Relaxed surfaces of Zr6C2N (P42/mnm)

Miller indices refer to the conventional cell with roughly a = 5.5 Å, c = 10.1 Å. A slab's termination, or an adsorbate's site, needn't be the most stable one. Unless it was free, the lattice is the bulk crystal's, which may come from another functional.

A (001) slab (8 C, 4 N and 24 Zr atoms), relaxed in r2SCAN+rVV10 with the first 18 atoms held:
36
Lattice="5.4618 0 0 0 5.4618 0 0 0 33.526" pbc="T T F"
N 0 0 12.546
Zr 1.621 1.621 12.546
Zr 3.841 3.841 12.546
Zr 4.358 1.103 14.204
C 2.731 2.731 14.236
Zr 1.103 4.358 14.204
C 0 0 15.902
Zr 1.627 1.627 15.934
Zr 3.834 3.834 15.934
Zr 4.352 1.11 17.592
N 2.731 2.731 17.592
Zr 1.11 4.352 17.592
C 0 0 19.282
Zr 1.627 1.627 19.25
Zr 3.834 3.834 19.25
C 2.731 2.731 20.948
Zr 4.358 1.103 20.98
Zr 1.103 4.358 20.98
Zr 4.204 1.258 7.608
Zr 1.258 4.204 7.608
N 2.731 2.731 7.694
C 0 0 9.049
Zr 1.608 1.608 9.218
Zr 3.854 3.854 9.218
Zr 4.358 1.104 10.859
C 2.731 2.731 10.908
Zr 1.104 4.358 10.859
N 0 0 22.607
Zr 1.622 1.622 22.663
Zr 3.839 3.839 22.663
Zr 4.344 1.118 24.246
Zr 1.118 4.344 24.246
C 2.731 2.731 24.449
C 0 0 25.844
Zr 1.505 1.505 25.928
Zr 3.957 3.957 25.928

A (103) slab (16 C, 8 N and 48 Zr atoms), relaxed in r2SCAN+rVV10:
72
Lattice="5.4618 0 0 0 19.244 0 0 0 25.3408" pbc="T T F"
Zr 3.717 0.108 7.771
Zr 4.438 3.333 7.819
Zr 3.777 6.54 7.799
Zr 4.476 9.73 7.771
Zr 3.755 12.955 7.819
Zr 4.416 16.162 7.799
C 2.702 2.064 8.336
C 2.728 8.461 8.35
C 0.029 11.686 8.336
C 0.003 18.083 8.35
N 5.452 5.248 8.405
N 2.741 14.87 8.405
Zr 0.965 0.776 9.187
Zr 1.734 3.994 9.159
Zr 0.998 7.143 9.162
Zr 1.766 10.398 9.187
Zr 0.997 13.616 9.159
Zr 1.733 16.765 9.162
Zr 3.775 1.927 10.44
Zr 4.385 5.135 10.448
Zr 3.803 8.36 10.447
Zr 4.417 11.549 10.44
Zr 3.807 14.757 10.448
Zr 4.39 17.982 10.447
N 0.008 0.629 11.232
C 0.033 7.044 11.243
N 2.723 10.251 11.232
C 2.698 16.666 11.243
C 2.682 3.837 11.253
C 0.049 13.459 11.253
Zr 1.027 2.499 12.044
Zr 1.704 12.121 12.044
Zr 1.674 5.735 12.097
Zr 1.064 8.933 12.059
Zr 1.057 15.357 12.097
Zr 1.667 18.555 12.059
Zr 4.405 0.521 13.244
Zr 3.788 10.143 13.244
Zr 3.758 3.756 13.297
Zr 4.398 6.945 13.282
Zr 4.435 13.378 13.297
Zr 3.795 16.567 13.282
C 5.413 2.418 14.088
N 2.739 5.626 14.109
C 5.429 8.833 14.098
C 2.78 12.04 14.088
N 5.454 15.248 14.109
C 2.764 18.455 14.098
Zr 1.654 1.12 14.893
Zr 1.045 4.329 14.901
Zr 1.659 7.517 14.893
Zr 1.076 10.742 14.893
Zr 1.686 13.951 14.901
Zr 1.072 17.139 14.893
Zr 4.465 2.262 16.182
Zr 3.696 5.479 16.154
Zr 4.464 8.734 16.179
Zr 3.728 11.884 16.182
Zr 4.497 15.101 16.154
Zr 3.729 18.356 16.179
N 2.721 1.008 16.936
N 0.01 10.63 16.936
C 5.433 4.191 17.005
C 2.734 7.416 16.991
C 2.76 13.813 17.005
C 5.458 17.038 16.991
Zr 1.707 2.923 17.522
Zr 1.685 9.338 17.542
Zr 1.024 12.545 17.522
Zr 1.046 18.96 17.542
Zr 0.986 6.147 17.57
Zr 1.745 15.769 17.57

A (113) slab (20 C, 10 N and 60 Zr atoms), relaxed in r2SCAN+rVV10 with the first 27 atoms held:
90
Lattice="7.7242 0 0 3.8621 15.3652 0 0 0 27.6958" pbc="T T F"
Zr 7.724 2.668 11.537
Zr 3.862 7.812 11.549
Zr 7.724 12.943 11.573
C 3.862 1.512 12.586
N 7.724 6.629 12.58
C 3.862 11.745 12.573
Zr 7.724 0.314 13.586
Zr 3.862 5.445 13.61
Zr 7.724 10.589 13.623
C 7.724 2.606 13.842
Zr 6.164 7.718 13.83
Zr 9.285 7.718 13.83
Zr 5.431 12.855 13.848
N 7.724 12.855 13.848
Zr 10.017 12.855 13.848
Zr 2.302 2.627 13.866
Zr 5.423 2.627 13.866
C 3.862 7.739 13.854
Zr 7.724 4.9 14.085
Zr 3.862 10.03 14.109
Zr 7.724 15.121 14.073
N 3.862 3.716 15.116
C 7.724 8.833 15.11
C 3.862 13.965 15.123
Zr 7.724 2.533 16.147
Zr 7.724 12.767 16.123
Zr 3.862 7.677 16.159
C 7.724 2.331 7.967
N 7.724 12.473 7.99
Zr 7.724 6.15 8.566
Zr 3.862 11.246 8.646
Zr 3.862 1.125 8.673
N 3.862 3.312 8.738
C 7.724 8.307 8.714
C 3.862 13.456 8.689
Zr 6.151 13.519 8.815
Zr 9.297 13.519 8.815
Zr 1.607 3.366 8.875
Zr 6.117 3.366 8.875
Zr 2.249 8.4 8.936
Zr 5.475 8.4 8.936
Zr 7.724 0.443 8.975
Zr 7.724 10.635 8.977
Zr 3.862 5.573 9.054
N 3.862 9.511 10.049
C 7.724 14.66 10.002
C 7.724 4.455 10.072
Zr 3.862 3.224 11.098
Zr 7.724 8.361 11.107
Zr 3.862 13.474 11.083
N 7.724 0.417 11.249
Zr 2.286 0.415 11.264
Zr 5.439 0.415 11.264
C 3.862 5.524 11.311
Zr 1.568 5.561 11.318
Zr 6.156 5.561 11.318
Zr 5.426 10.634 11.252
Zr 10.022 10.634 11.252
C 7.724 10.692 11.282
Zr 2.296 4.787 16.38
Zr 5.429 4.787 16.38
C 7.724 4.821 16.387
N 3.862 9.911 16.428
Zr 6.152 9.944 16.429
Zr 9.296 9.944 16.429
C 7.724 15.04 16.366
Zr 5.425 15.08 16.425
Zr 10.023 15.08 16.425
Zr 3.862 1.985 16.574
Zr 7.724 7.125 16.607
Zr 3.862 12.229 16.589
N 7.724 0.814 17.642
C 3.862 5.88 17.645
C 7.724 11.065 17.687
Zr 7.724 4.773 18.646
Zr 3.862 9.933 18.693
Zr 7.724 15.044 18.653
Zr 1.612 1.909 18.766
Zr 6.112 1.909 18.766
Zr 2.256 6.977 18.84
Zr 5.468 6.977 18.84
Zr 6.114 12.186 18.814
Zr 9.334 12.186 18.814
C 3.862 1.952 18.944
N 7.724 7.021 18.974
Zr 7.724 9.251 19
C 3.862 12.276 18.961
Zr 3.862 4.151 19.101
Zr 3.862 14.469 19.085
C 3.862 8.049 19.714

A (213) slab (24 C, 12 N and 72 Zr atoms), relaxed in r2SCAN+rVV10:
108
Lattice="12.213 0 0 -2.4426 12.4718 0 0 0 26.0887" pbc="T T F"
Zr 8.818 0.16 7.592
Zr 3.873 4.269 7.631
Zr -0.974 8.456 7.626
Zr 6.625 2.811 7.973
Zr 1.752 7.005 8.002
Zr 9.102 11.132 8.011
C 10.998 0.793 8.074
C 6.069 4.941 8.067
N 1.215 9.084 8.105
N 2.518 2.837 8.31
C 9.847 6.956 8.271
Zr 5.478 7.069 8.346
C 4.972 11.135 8.256
Zr 10.369 2.897 8.375
Zr 0.581 11.164 8.404
Zr 0.952 1.315 8.723
Zr 3.368 9.587 8.749
Zr 8.242 5.403 8.778
Zr 3.939 1.806 9.563
Zr -0.951 5.917 9.582
Zr 6.392 10.113 9.569
Zr 1.711 4.159 9.883
Zr 9.045 8.326 9.856
Zr 4.165 12.447 9.891
C 2.411 0.163 10.014
N 9.737 4.314 10.047
C 4.861 8.471 10.033
C 6.129 2.205 10.059
C 1.242 6.385 10.062
N 8.582 10.542 10.051
Zr 10.477 0.318 10.339
Zr 5.577 4.477 10.331
Zr 0.697 8.643 10.341
Zr 8.288 2.679 10.645
Zr 3.406 6.811 10.673
Zr -1.495 10.981 10.664
Zr 11.254 3.22 11.386
Zr 6.374 7.349 11.396
Zr 1.496 11.522 11.391
Zr 4.178 9.756 11.845
Zr 1.738 1.397 11.88
Zr 9.064 5.57 11.86
C 8.544 7.816 12.039
C 9.765 1.595 12.081
C 1.212 3.643 12.063
N 4.883 5.749 12.067
C -0.007 9.903 12.093
N 3.655 11.962 12.052
Zr 8.044 10.069 12.245
Zr 5.597 1.71 12.278
Zr 0.702 5.896 12.282
Zr 3.399 4.105 12.623
Zr 5.833 12.398 12.635
Zr -1.49 8.226 12.661
Zr 6.376 4.691 13.427
Zr 11.265 0.518 13.454
Zr 1.486 8.811 13.466
Zr 9.054 2.847 13.844
Zr 4.183 7.02 13.807
Zr -0.712 11.206 13.811
N 1.23 0.954 14.037
C 4.892 3.013 13.995
C 8.554 5.1 14.05
N 0.003 7.167 14.022
C 3.673 9.273 14.025
C 7.334 11.321 14.007
Zr 0.708 3.161 14.243
Zr 8.035 7.346 14.229
Zr 3.147 11.519 14.209
Zr 3.39 1.394 14.698
Zr 10.725 5.568 14.693
Zr 5.844 9.696 14.703
Zr 6.38 1.935 15.425
Zr 1.479 6.106 15.416
Zr 8.81 10.237 15.444
Zr 9.064 0.126 15.75
Zr 4.188 4.274 15.748
Zr -0.692 8.439 15.758
N 8.516 2.375 16.038
C 3.643 6.531 16.027
N 7.361 8.602 16.042
C -1.244 10.712 16.029
C 4.916 0.282 16.075
C 0.025 4.445 16.056
Zr 0.721 0.47 16.198
Zr 8.053 4.59 16.233
Zr 3.174 8.757 16.206
Zr 10.707 2.803 16.52
Zr 5.836 7 16.507
Zr 0.946 11.11 16.525
Zr 1.518 3.329 17.34
Zr 8.857 7.514 17.311
Zr 3.933 11.602 17.366
Zr 4.304 1.752 17.685
Zr -0.593 5.847 17.742
Zr 6.729 10.019 17.714
C -0.087 1.782 17.833
C 7.251 5.96 17.817
N 2.367 10.079 17.778
N 3.67 3.832 17.984
C -1.184 7.975 18.022
C 6.1 12.124 18.014
Zr 7.996 1.784 18.078
Zr 3.133 5.911 18.086
Zr -1.74 10.106 18.115
Zr 10.722 0.284 18.497
Zr 5.859 4.461 18.463
Zr 1.012 8.648 18.458

A (113) slab (20 C, 10 N and 60 Zr atoms), relaxed in r2SCAN+rVV10 with the first 36 atoms held:
90
Lattice="7.7242 0 0 3.8621 15.3652 0 0 0 26.6827" pbc="T T F"
N 7.724 0.804 11.566
C 3.862 5.92 11.56
C 7.724 11.053 11.573
Zr 7.724 4.765 12.609
Zr 3.862 9.855 12.573
Zr 7.724 14.986 12.597
Zr 1.56 1.893 12.817
C 3.862 1.914 12.841
Zr 6.164 1.893 12.817
Zr 2.293 7.031 12.835
Zr 5.431 7.031 12.835
N 7.724 7.031 12.835
C 3.862 12.147 12.829
Zr 6.164 12.168 12.853
Zr 9.285 12.168 12.853
Zr 3.862 4.206 13.096
Zr 7.724 9.296 13.06
Zr 3.862 14.44 13.072
C 7.724 3.008 14.097
C 3.862 8.141 14.109
N 7.724 13.257 14.103
Zr 3.862 1.853 15.146
Zr 7.724 6.943 15.11
Zr 3.862 12.074 15.134
Zr 1.569 4.118 15.371
N 3.862 4.118 15.371
Zr 6.155 4.118 15.371
C 7.724 9.235 15.365
Zr 5.423 9.256 15.39
Zr 10.026 9.256 15.39
Zr 6.164 14.346 15.353
Zr 9.285 14.346 15.353
C 3.862 14.367 15.378
Zr 7.724 1.294 15.633
Zr 3.862 6.384 15.597
Zr 7.724 11.528 15.609
Zr 7.724 0.339 7.598
Zr 3.862 5.478 7.619
C 7.724 2.586 7.732
C 3.862 7.72 7.729
Zr 7.724 10.632 7.66
N 7.724 12.865 7.714
Zr 6.11 7.76 7.843
Zr 9.338 7.76 7.843
Zr 2.251 2.646 7.89
Zr 5.473 2.646 7.89
Zr 5.496 12.885 7.884
Zr 9.952 12.885 7.884
Zr 7.724 4.858 8.025
Zr 3.862 9.995 8.045
Zr 7.724 15.094 8.044
N 3.862 3.727 9.026
C 7.724 8.849 9.007
C 3.862 13.968 9.023
Zr 7.724 2.527 10.092
Zr 3.862 7.662 10.096
Zr 7.724 12.764 10.08
Zr 2.298 4.816 10.25
Zr 5.426 4.816 10.25
C 7.724 4.853 10.306
N 3.862 9.968 10.288
Zr 6.148 9.953 10.262
Zr 9.3 9.953 10.262
Zr 5.425 15.081 10.285
C 7.724 15.09 10.305
Zr 10.023 15.081 10.285
Zr 3.862 2 10.524
Zr 7.724 7.131 10.548
Zr 3.862 12.218 10.516
C 3.862 0.095 16.618
N 3.862 10.352 16.617
C 7.724 5.232 16.655
Zr 3.862 4.085 17.672
Zr 7.724 9.212 17.696
Zr 3.862 14.33 17.695
Zr 2.255 1.2 17.805
Zr 5.469 1.2 17.805
Zr 6.151 6.361 17.849
Zr 9.297 6.361 17.849
Zr 5.452 11.443 17.791
Zr 9.996 11.443 17.791
N 7.724 1.274 17.973
Zr 7.724 3.438 18.006
C 3.862 6.44 17.96
Zr 3.862 8.608 18.049
C 7.724 11.562 17.974
Zr 7.724 13.732 18.082
C 3.862 2.222 18.716
N 7.724 7.387 18.686
C 3.862 12.468 18.743

A (212) slab (20 C, 10 N and 60 Zr atoms), relaxed in r2SCAN+rVV10 with the first 35 atoms held:
90
Lattice="11.4752 0 0 -2.5996 11.9331 0 0 0 25.9082" pbc="T T F"
Zr 1.471 6.065 10.932
Zr 2.743 9.082 11.009
N 0.538 1.367 11.076
Zr 7.209 5.585 11.143
Zr 8.481 8.602 11.22
C 9.227 4.51 11.439
Zr 10.03 0.43 11.686
Zr -0.233 3.425 11.729
C 6.463 7.658 11.813
Zr 5.504 2.957 11.935
Zr 1.693 11.883 11.897
N 3.676 10.8 12.175
Zr 4.448 6.711 12.416
C 3.49 2.01 12.538
Zr 5.66 9.717 12.454
Zr -1.29 6.243 12.622
Zr -0.078 9.238 12.665
C 0.725 5.158 12.912
Zr 1.471 1.065 13.131
Zr 2.743 4.082 13.207
Zr 7.209 0.586 13.342
N 9.414 8.301 13.275
Zr 8.481 3.603 13.418
C 6.627 11.443 13.637
Zr 7.431 7.363 13.885
Zr 8.642 10.358 13.927
C 6.463 2.658 14.011
Zr 1.693 6.884 14.096
Zr 2.905 9.89 14.133
N 3.676 5.801 14.374
Zr 4.448 1.711 14.615
Zr 5.66 4.718 14.652
C 0.89 8.943 14.737
Zr 10.186 1.243 14.821
Zr -0.078 4.238 14.863
Zr 4.576 9.998 7.56
Zr 7.996 1.046 7.671
N 6.391 8.967 7.96
C 6.115 0.037 8.119
Zr 1.535 4.34 8.246
Zr 7.124 4.58 8.18
Zr 8.136 7.826 8.164
Zr 2.446 7.327 8.375
C 3.376 3.328 8.649
Zr 1.637 10.951 8.784
Zr 5.32 2.112 8.858
N 0.561 6.327 8.856
Zr 7.266 10.643 9.006
Zr 11.047 1.773 9.128
C 9.251 9.425 9.149
Zr 10.07 5.318 9.483
C 9.095 0.798 9.577
Zr -0.26 8.332 9.572
Zr 4.313 4.98 9.742
Zr 5.499 7.984 9.765
N 6.263 3.841 9.994
Zr 8.234 2.768 10.322
C 3.483 7.034 10.306
Zr 4.47 11.676 10.261
Zr 2.533 2.294 10.447
Zr -1.322 11.196 10.424
C 0.696 10.131 10.659
C 0.735 0.146 15.146
Zr -1.13 7.992 15.342
Zr 0.158 11.024 15.406
N 9.372 3.248 15.503
Zr 4.646 7.483 15.525
Zr 5.868 10.519 15.545
C 6.669 6.444 15.851
Zr 8.684 5.333 16.064
Zr 7.274 2.471 16.181
Zr 1.651 1.895 16.257
Zr 2.94 4.821 16.274
C 3.843 9.458 16.255
N 3.658 0.778 16.583
C 5.041 3.669 16.566
Zr 1.869 8.51 16.706
Zr 3.062 11.543 16.726
C 0.904 3.92 16.994
Zr 7.642 8.17 16.987
Zr 8.612 11.249 16.977
C 9.573 6.992 17.187
Zr 10.399 2.954 17.422
Zr 5.954 5.406 17.589
Zr -0.063 5.914 17.584
N 6.799 10.218 17.673
C 6.447 1.26 17.944
Zr 4.523 2.147 17.92
Zr 4.976 9.276 18.129
Zr 8.361 0.289 18.216

A (211) slab (20 C, 10 N and 60 Zr atoms), relaxed in r2SCAN+rVV10:
90
Lattice="11.4752 0 0 5.1993 11.051 0 0 0 26.5938" pbc="T T F"
Zr 7.856 5.906 7.71
Zr 10.312 7.807 7.682
C 8.692 3.931 7.864
Zr 9.401 1.902 7.971
Zr 11.699 10.942 8.1
Zr 13.316 6.494 8.405
N 11.402 2.546 8.496
Zr 10.675 4.67 8.52
N 8.367 7.989 8.508
Zr 0.826 0.57 8.644
Zr 14.522 9.621 8.722
C 5.102 9.776 9.031
Zr 4.859 5.083 9.202
C 2.912 1.12 9.254
Zr 2.007 3.304 9.281
C 11.327 6.752 9.316
Zr 9.015 10.056 9.386
Zr 6.351 8.142 9.529
Zr 7.782 3.711 9.927
C 2.806 5.372 10.049
Zr 4.918 1.93 10.085
C 11.047 10.871 10.133
Zr 11.99 8.751 10.24
Zr 9.258 6.95 10.392
Zr 7.959 0.597 10.777
Zr 10.761 2.396 10.762
N 5.718 3.98 10.861
N 14.071 9.541 10.897
Zr 14.946 7.384 10.978
Zr 12.204 5.621 11.133
Zr 16.158 10.257 11.41
Zr 2.235 0.969 11.493
C 8.663 2.617 11.747
C 5.573 8.17 11.708
Zr 6.443 5.994 11.796
Zr 3.681 4.26 11.903
Zr 10.363 10.682 12.317
Zr 7.636 8.872 12.432
C 11.641 1.217 12.526
C 8.527 6.756 12.544
Zr 9.43 4.635 12.615
Zr 6.584 2.887 12.687
Zr 13.378 9.34 13.091
Zr 10.608 7.5 13.244
Zr 12.342 3.298 13.35
N 11.475 5.399 13.297
N 8.337 10.924 13.297
Zr 9.572 1.458 13.503
Zr 4.891 7.911 13.907
C 2.949 4.042 14.05
Zr 13.521 6.162 13.979
C 11.31 9.581 14.068
Zr 3.839 1.926 14.162
Zr 1.112 0.116 14.276
Zr 7.794 6.538 14.691
Zr 5.032 4.804 14.798
C 14.287 8.18 14.847
C 5.902 2.628 14.886
Zr 9.24 9.828 15.101
Zr 6.792 0.541 15.184
Zr 10.747 5.177 15.461
Zr 8.005 3.414 15.616
N 8.879 1.256 15.697
N 5.758 6.817 15.733
Zr 12.189 8.401 15.831
Zr 14.992 10.201 15.817
Zr 2.218 3.848 16.202
Zr 10.961 2.046 16.354
C 8.669 5.425 16.545
Zr 6.557 8.868 16.509
C 5.627 10.978 16.461
Zr 3.693 7.087 16.667
Zr 5.124 2.656 17.064
Zr 2.46 0.742 17.208
C 11.623 4.046 17.278
Zr 9.469 7.494 17.313
C 8.563 9.677 17.34
Zr 6.616 5.714 17.391
C 6.373 1.022 17.563
Zr 8.429 1.176 17.872
Zr 10.65 10.228 17.95
N 3.108 2.809 18.086
Zr 12.275 6.128 18.074
N 11.548 8.251 18.097
Zr 9.634 4.303 18.189
Zr 16.451 10.907 18.494
Zr 13.55 8.896 18.623
C 14.259 6.867 18.73
Zr 12.639 2.99 18.911
Zr 3.62 4.892 18.884

A (214) slab (24 C, 12 N and 72 Zr atoms), relaxed in r2SCAN+rVV10 with the first 42 atoms held:
108
Lattice="12.213 0 0 4.8852 14.0467 0 0 0 25.9716" pbc="T T F"
Zr 9.043 1.799 11.021
Zr 16.136 13.427 11.01
C 4.885 1.956 11.229
Zr 12.941 2.16 11.393
Zr 10.724 4.524 11.452
C 6.106 13.957 11.51
Zr 8.808 9.346 11.561
Zr 6.603 11.707 11.616
N 14.656 11.893 11.809
Zr 10.495 12.079 12.001
Zr 3.405 0.393 12.056
C 10.992 9.829 12.107
Zr 13.702 5.215 12.165
Zr 11.485 7.58 12.224
C 7.328 7.783 12.388
Zr 3.17 7.94 12.596
Zr 13.175 10.358 12.607
N 3.664 5.719 12.686
Zr 6.366 1.08 12.765
Zr 4.157 3.498 12.776
C 12.213 3.655 12.984
Zr 8.056 3.859 13.148
Zr 5.839 6.223 13.207
C 8.549 1.609 13.265
Zr 3.923 11.045 13.316
Zr 13.931 13.406 13.371
N 9.77 13.592 13.563
Zr 10.733 2.092 13.811
Zr 5.61 13.778 13.756
Zr 8.817 6.914 13.92
C 6.106 11.528 13.862
Zr 6.6 9.279 13.979
C 14.656 9.482 14.143
N 10.992 7.418 14.441
Zr 10.498 9.639 14.351
Zr 8.29 12.057 14.362
Zr 1.48 2.779 14.52
Zr 11.485 5.197 14.531
C 7.328 5.354 14.739
Zr 3.17 5.558 14.903
C 3.664 3.308 15.02
Zr 13.167 7.922 14.962
Zr 13.73 9.827 7.712
C 3.657 10.493 7.963
Zr 15.447 12.698 8.063
Zr 6.39 5.723 8.181
Zr 4.205 8.361 8.223
N 12.246 8.565 8.526
C 8.578 6.427 8.57
Zr 7.958 8.606 8.617
Zr 5.788 10.971 8.665
Zr 11.289 1.756 8.82
Zr 9.076 4.313 8.802
C 4.981 4.318 9.032
Zr 10.741 7.032 9.107
N 1.256 2.329 9.157
Zr 12.886 4.467 9.2
Zr 1.649 0.111 9.295
C 9.79 0.249 9.434
Zr 8.813 11.747 9.391
Zr 5.634 0.445 9.729
Zr 3.406 2.825 9.711
C 10.974 12.337 9.728
Zr 13.707 7.679 9.899
Zr 11.422 10.057 9.877
N 7.329 10.195 10.07
Zr 13.187 12.712 10.241
Zr 15.389 10.396 10.297
C 3.69 8.082 10.364
Zr 6.387 3.55 10.525
Zr 4.138 5.854 10.463
C 12.184 6.093 10.582
N 8.579 4.022 10.928
Zr 8.051 6.29 10.878
Zr 5.853 8.665 10.858
Zr 4.177 1.03 15.078
Zr 11.247 12.747 15.066
N 12.255 1.224 15.337
Zr 5.843 3.767 15.448
Zr 8.089 1.436 15.505
C 13.408 13.253 15.602
Zr 13.934 10.972 15.665
Zr 3.92 8.652 15.751
C 9.76 11.204 15.904
Zr 15.61 13.733 16.031
Zr 6.618 6.946 16.146
Zr 5.639 11.3 16.098
Zr 8.792 4.415 16.248
N 6.102 9.062 16.207
C 14.642 7.078 16.554
Zr 8.265 9.655 16.617
Zr 10.523 7.184 16.685
Zr 1.517 0.342 16.78
Zr 11.559 2.79 16.813
C 10.977 4.888 16.794
N 7.243 2.962 16.868
Zr 13.168 5.514 17.145
Zr 3.177 3.013 17.187
Zr 11.288 10.374 17.337
C 3.689 0.894 17.383
Zr 9.15 12.798 17.397
C 4.842 12.868 17.457
Zr 5.898 1.615 17.719
Zr 12.911 12.981 17.728
Zr 13.9 8.72 17.849
C 9.837 8.885 17.787
N 13.421 10.884 17.953
Zr 15.563 11.515 18.257

A (104) slab (20 C, 10 N and 60 Zr atoms), relaxed in r2SCAN+rVV10:
90
Lattice="5.4618 0 0 0 24.0656 0 0 0 27.3919" pbc="T T F"
Zr 3.788 21.887 7.793
Zr 4.452 0.949 8.155
C 0.057 20.768 8.313
Zr 3.722 4.092 8.485
N 2.807 23.69 8.641
C 0.028 2.802 8.936
Zr 4.44 7.279 8.881
Zr 1.55 19.347 8.893
Zr 3.777 10.462 9.214
C 2.707 5.968 9.268
Zr 1.065 22.432 9.343
Zr 4.415 13.67 9.544
Zr 1.76 1.427 9.606
N 5.451 9.114 9.673
Zr 3.923 16.993 9.916
Zr 0.971 4.62 9.988
C 2.715 12.304 9.975
Zr 4.391 20.206 10.246
Zr 1.732 7.789 10.293
C 0.001 15.483 10.38
Zr 0.999 10.904 10.643
N 2.694 18.738 10.735
Zr 3.813 23.367 10.681
Zr 4.406 2.454 11.011
Zr 1.711 14.1 11.059
Zr 3.777 5.603 11.347
C 0.016 21.959 11.337
Zr 1.038 17.306 11.428
C 2.713 1.068 11.673
Zr 4.381 8.775 11.691
Zr 1.663 20.47 11.888
N 0.005 4.23 12.002
Zr 3.806 11.981 12.041
C 2.681 7.397 12.357
Zr 4.359 15.19 12.397
Zr 1.075 23.703 12.382
Zr 1.664 2.824 12.684
C 0.026 10.567 12.692
Zr 3.799 18.378 12.783
Zr 1.031 5.979 13.011
N 2.706 13.764 13.053
Zr 4.381 21.608 13.312
Zr 1.669 9.168 13.404
C 0.005 16.976 13.482
Zr 3.807 0.731 13.679
Zr 1.076 12.328 13.713
C 2.736 20.149 13.91
Zr 4.4 3.891 13.987
Zr 1.65 15.517 14.08
N 5.437 23.361 14.339
Zr 3.762 7.08 14.381
Zr 1.069 18.747 14.609
C 2.756 2.493 14.699
Zr 4.395 10.236 14.708
C 5.412 5.663 15.035
Zr 3.806 13.422 15.01
Zr 1.628 21.935 14.995
Zr 1.075 1.078 15.351
N 2.736 8.83 15.39
Zr 4.394 16.655 15.504
Zr 1.65 4.285 15.701
C 5.443 11.991 15.719
Zr 1.046 7.457 16.044
Zr 3.768 19.819 15.963
C 2.747 15.167 16.055
Zr 4.442 23.026 16.333
Zr 1.675 10.605 16.38
Zr 3.73 2.155 16.749
Zr 1.082 13.758 16.711
N 5.425 18.387 16.657
C 2.732 21.642 17.012
Zr 4.463 5.271 17.098
Zr 1.66 16.919 17.146
C 5.445 0.755 17.417
Zr 3.702 8.44 17.404
Zr 1.192 20.132 17.476
N 2.72 3.946 17.719
Zr 4.491 11.633 17.786
Zr 1.684 23.455 17.848
Zr 3.796 14.693 18.049
C 5.437 7.091 18.124
Zr 1.046 2.598 18.177
Zr 1.709 5.781 18.511
C 2.759 10.258 18.456
Zr 4.281 17.778 18.499
N 0.076 13.435 18.751
Zr 0.991 8.968 18.907
C 2.788 16.357 19.079
Zr 1.721 12.11 19.237
Zr 1.057 15.238 19.598
